Crystal record: Mn2AlAs3 (P-6m2)

This crystal was built from Sc2AlAs3 (P-6m2; itself a randomly generated crystal) by replacing Sc by Mn.

GPAW relaxed the cell in PBEsol, with GPAW's PBE PAW data sets, plane waves to 550 eV, Gaussian smearing of 0.1 eV. A copy was also relaxed with the machine-learned potential PET-OMat-S.

Computing times, on virtual CPUs of a shared server
Method | k-points | One run
PBEsol (GPAW) | 11×11×4 | 2.6 min on 2 CPUs
PET-OMat-S | n/a | under 1 s on 1 CPU
One run is the wall time to compute the 6-atom cell from scratch, at fixed geometry with those k-points, plus any analysis of its bands, orbitals and charges, which differs between methods.

A machine-learned potential finds that this structure, once disturbed, distorts and gains at least 51 meV per atom. The density of states is a broadened average over interpolated bands, and can be 20% or more from the value at the Fermi level itself. The formation energy's elemental references include antiferromagnetic fcc Mn. Bulk Mn2AlAs3 was computed with parallel spins. At its relaxed geometry under PBEsol, the lower of two antiparallel starts ends within 15 meV per magnetic atom, so the true order is left open.

The crystal is hexagonal (P-6m2). Its primitive cell in fractional coordinates:
a, b, c = 3.766, 3.766, 8.078 Å; α, β, γ = 90°, 90°, 120°
Al 0.6667 0.3333 0.5
Mn 0.6667 0.3333 0.8384
Mn 0.6667 0.3333 0.1616
As 0.3333 0.6667 0.6919
As 0 0 0
As 0.3333 0.6667 0.3081

Property | PBEsol | PET-OMat-S
Formation energy (eV/atom) | −0.080 | −0.142
Spin moment per atom (μB) | 0.95 | n/a
Volume per atom (Å³) | 16.54 | 17.02
Density of states at E_F (states/eV per atom) | 0.69 | n/a

It has no band gap in PBEsol, and the states at the Fermi level are mainly Mn d.

At 0 K, PET-OMat-S finds it unstable against strain.